Relaxed surfaces of Sc6Nb5TiO24 (P-1)

Miller indices refer to the conventional cell with roughly a = 14.9 Å, b = 7.6 Å, c = 9.1 Å, alpha = 95.0°, beta = 82.3°, gamma = 125.5°. A slab's termination, or an adsorbate's site, needn't be the most stable one. Unless it was free, the lattice is the bulk crystal's, which may come from another functional.

A (2-11) slab with H added as an adsorbate (1 H, 20 Nb, 96 O, 24 Sc and 4 Ti atoms, net moment 3 μB), relaxed in r2SCAN with the first 48 atoms held:
145
Lattice="11.392 0 0 4.9943 12.9008 0 0 0 25.0707" pbc="T T F"
O 10.636 0.95 6.224
O 7.714 2.31 6.238
O 12.372 4.457 6.183
O 8.493 5.247 6.224
O 5.555 6.98 6.214
O 13.15 7.383 6.217
O 2.958 0.585 6.277
O 4.045 3.473 6.313
O 10.247 8.742 6.272
O 14.8 10.895 6.315
O 10.905 11.712 6.276
O 6.478 9.848 6.368
Sc 11.562 2.692 6.844
Sc 6.84 0.564 6.896
Sc 9.364 6.994 6.911
Sc 13.968 9.116 6.935
Sc 4.937 5.225 7.043
Sc 7.406 11.656 7.133
Ti 3.629 2.127 7.324
Nb 8.154 3.768 7.285
Nb 12.752 5.907 7.26
Nb 6.03 8.385 7.338
Nb 10.622 10.214 7.334
Nb 15.186 12.423 7.303
O 5.337 1.419 7.819
O 1.72 1.902 7.797
O 10.02 3.427 7.822
O 10.905 6.219 7.847
O 6.344 4.158 7.946
O 3.211 5.678 7.877
O 7.842 7.804 7.864
O 12.489 9.933 7.902
O 8.776 10.484 7.929
O 5.657 12.06 7.892
O 13.346 12.706 7.883
O 4.144 8.639 8.058
O 5.465 6.575 8.912
O 10.651 0.801 9.046
O 7.685 2.351 9.027
O 3.912 3.042 9.035
O 12.334 4.47 8.958
O 8.618 5.167 8.99
O 13.193 7.353 9.019
O 10.193 8.764 9.039
O 7.925 12.819 8.984
O 6.454 9.443 9.131
O 14.808 11.024 9.08
O 10.993 11.582 9.074
Nb 1.15 0.437 9.534
Nb 5.833 2.638 9.499
Nb 10.465 4.803 9.509
Nb 3.642 6.982 9.537
Ti 12.772 11.281 9.549
Nb 8.352 9.08 9.56
Sc 2.386 3.725 10.226
Sc 7.033 5.806 10.163
Sc 9.498 12.315 10.239
Sc 9.142 1.553 10.25
Sc 11.708 8.097 10.257
Sc 4.911 10.116 10.285
O 5.584 1.176 10.632
O 1.361 1.956 10.635
O 10.271 3.317 10.624
O 8.098 7.568 10.635
O 5.928 4.118 10.657
O 3.432 5.497 10.654
O 10.653 6.272 10.652
O 12.734 9.842 10.683
O 8.487 10.545 10.724
O 5.933 11.91 10.708
O 13.085 12.711 10.654
O 3.843 8.405 10.759
O 5.768 6.561 11.818
O 3.249 0.115 11.916
O 10.427 0.9 11.918
O 7.915 2.266 11.91
O 3.653 3.05 11.896
O 12.519 4.417 11.859
O 8.263 5.129 11.884
O 12.905 7.398 11.929
O 10.367 8.69 11.914
O 6.178 9.474 11.921
O 15.071 10.85 11.921
O 10.739 11.658 11.946
Sc 6.871 0.523 12.315
Sc 11.501 2.652 12.348
Sc 4.682 4.848 12.283
Sc 9.296 6.873 12.302
Sc 13.976 9.156 12.396
Sc 7.239 11.236 12.367
Ti 8.216 3.691 13.017
Nb 12.648 5.894 13.009
Nb 5.973 7.987 13.03
Nb 3.456 1.596 13.065
Nb 10.564 10.162 13.051
Nb 15.182 12.344 13.062
O 5.353 1.271 13.524
O 9.993 3.381 13.506
O 6.18 3.96 13.492
O 3.155 5.538 13.457
O 10.803 6.197 13.524
O 7.817 7.624 13.548
O 5.707 11.953 13.524
O 13.331 12.643 13.549
O 1.664 2.109 13.638
O 4.146 8.396 13.649
O 12.417 9.824 13.572
O 8.697 10.468 13.595
O 5.475 6.37 14.543
O 12.217 4.501 14.639
O 14.689 10.847 14.644
O 2.939 0.14 14.707
O 10.69 0.691 14.697
O 7.638 2.283 14.661
O 3.95 2.909 14.698
O 8.506 5.05 14.671
O 13.157 7.197 14.7
O 10.126 8.745 14.724
O 6.418 9.321 14.688
O 11.004 11.55 14.729
Ti 1.062 0.058 15.178
Nb 10.364 4.764 15.236
Nb 3.591 6.664 15.226
Nb 5.807 2.55 15.272
Nb 8.272 9.059 15.295
Nb 12.862 11.217 15.282
Sc 2.229 3.413 15.452
Sc 4.729 9.835 15.54
Sc 9.168 1.516 15.606
Sc 7.032 5.856 15.655
Sc 11.649 7.987 15.687
Sc 9.441 12.273 15.685
O 3.14 5.197 16.209
O 5.651 11.632 16.215
O 5.37 1.114 16.342
O 10.072 3.264 16.297
O 6.199 4.075 16.267
O 10.757 6.226 16.304
O 7.86 7.592 16.35
O 4.061 8.077 16.344
O 13.304 12.685 16.319
O 1.426 1.727 16.405
O 12.515 9.745 16.351
O 8.647 10.507 16.373
H 0.8 1.851 17.126

A (2-11) slab (20 Nb, 96 O, 24 Sc and 4 Ti atoms, net moment 4 μB), relaxed in r2SCAN with the first 48 atoms held:
144
Lattice="11.392 0 0 4.9943 12.9008 0 0 0 25.0707" pbc="T T F"
O 10.636 0.95 6.224
O 7.714 2.31 6.238
O 12.372 4.457 6.183
O 8.493 5.247 6.224
O 5.555 6.98 6.214
O 13.15 7.383 6.217
O 2.958 0.585 6.277
O 4.045 3.473 6.313
O 10.247 8.742 6.272
O 14.8 10.895 6.315
O 10.905 11.712 6.276
O 6.478 9.848 6.368
Sc 11.562 2.692 6.844
Sc 6.84 0.564 6.896
Sc 9.364 6.994 6.911
Sc 13.968 9.116 6.935
Sc 4.937 5.225 7.043
Sc 7.406 11.656 7.133
Ti 3.629 2.127 7.324
Nb 8.154 3.768 7.285
Nb 12.752 5.907 7.26
Nb 6.03 8.385 7.338
Nb 10.622 10.214 7.334
Nb 15.186 12.423 7.303
O 5.337 1.419 7.819
O 1.72 1.902 7.797
O 10.02 3.427 7.822
O 10.905 6.219 7.847
O 6.344 4.158 7.946
O 3.211 5.678 7.877
O 7.842 7.804 7.864
O 12.489 9.933 7.902
O 8.776 10.484 7.929
O 5.657 12.06 7.892
O 13.346 12.706 7.883
O 4.144 8.639 8.058
O 5.465 6.575 8.912
O 10.651 0.801 9.046
O 7.685 2.351 9.027
O 3.912 3.042 9.035
O 12.334 4.47 8.958
O 8.618 5.167 8.99
O 13.193 7.353 9.019
O 10.193 8.764 9.039
O 7.925 12.819 8.984
O 6.454 9.443 9.131
O 14.808 11.024 9.08
O 10.993 11.582 9.074
Nb 1.15 0.438 9.531
Nb 5.832 2.637 9.5
Nb 10.464 4.805 9.509
Nb 3.642 6.983 9.54
Nb 8.353 9.078 9.561
Ti 12.772 11.277 9.55
Sc 2.39 3.737 10.22
Sc 7.033 5.808 10.159
Sc 9.499 12.312 10.244
Sc 9.138 1.548 10.253
Sc 11.708 8.097 10.262
Sc 4.905 10.11 10.281
O 5.582 1.174 10.633
O 1.37 1.958 10.627
O 10.27 3.312 10.617
O 8.1 7.567 10.635
O 5.937 4.118 10.655
O 3.44 5.501 10.655
O 10.651 6.273 10.653
O 12.733 9.842 10.685
O 8.484 10.545 10.725
O 5.927 11.91 10.705
O 13.084 12.708 10.653
O 3.837 8.404 10.764
O 12.519 4.422 11.845
O 5.775 6.562 11.806
O 3.247 0.109 11.943
O 10.427 0.892 11.938
O 7.92 2.257 11.917
O 3.684 3.057 11.865
O 8.269 5.125 11.883
O 12.902 7.399 11.934
O 10.351 8.694 11.917
O 6.171 9.467 11.917
O 15.065 10.848 11.916
O 10.734 11.654 11.952
Sc 6.872 0.516 12.317
Sc 11.504 2.656 12.327
Sc 4.708 4.857 12.292
Sc 9.295 6.87 12.309
Sc 13.97 9.157 12.412
Sc 7.221 11.23 12.352
Nb 3.466 1.629 13.04
Ti 8.229 3.69 13.018
Nb 12.65 5.889 13.01
Nb 5.969 7.983 13.032
Nb 10.539 10.163 13.061
Nb 15.171 12.329 13.07
O 3.157 5.523 13.44
O 5.357 1.262 13.524
O 10.008 3.389 13.493
O 6.195 3.935 13.488
O 10.81 6.206 13.531
O 5.699 11.925 13.535
O 13.319 12.613 13.544
O 1.684 2.146 13.586
O 7.812 7.619 13.551
O 12.385 9.799 13.577
O 8.671 10.503 13.615
O 4.145 8.387 13.657
O 5.47 6.325 14.512
O 12.225 4.482 14.641
O 14.66 10.806 14.625
O 7.657 2.259 14.688
O 3.954 2.906 14.678
O 8.51 5.035 14.667
O 13.162 7.163 14.705
O 10.097 8.747 14.721
O 6.399 9.288 14.695
O 10.984 11.538 14.746
O 2.895 0.165 14.774
O 10.671 0.648 14.751
Nb 10.378 4.751 15.234
Nb 3.582 6.584 15.231
Ti 5.982 12.843 15.247
Nb 5.816 2.539 15.267
Nb 8.251 9.055 15.309
Nb 12.849 11.195 15.284
Sc 2.206 3.315 15.437
Sc 4.676 9.746 15.533
Sc 7.033 5.847 15.64
Sc 9.166 1.498 15.676
Sc 11.637 7.969 15.657
Sc 9.439 12.269 15.723
O 3.134 5.121 16.202
O 5.372 1.11 16.344
O 1.658 1.484 16.291
O 10.094 3.254 16.292
O 6.203 4.069 16.255
O 10.753 6.223 16.296
O 12.508 9.716 16.344
O 5.569 11.497 16.26
O 13.289 12.653 16.333
O 7.854 7.582 16.354
O 4.058 7.988 16.356
O 8.631 10.506 16.387
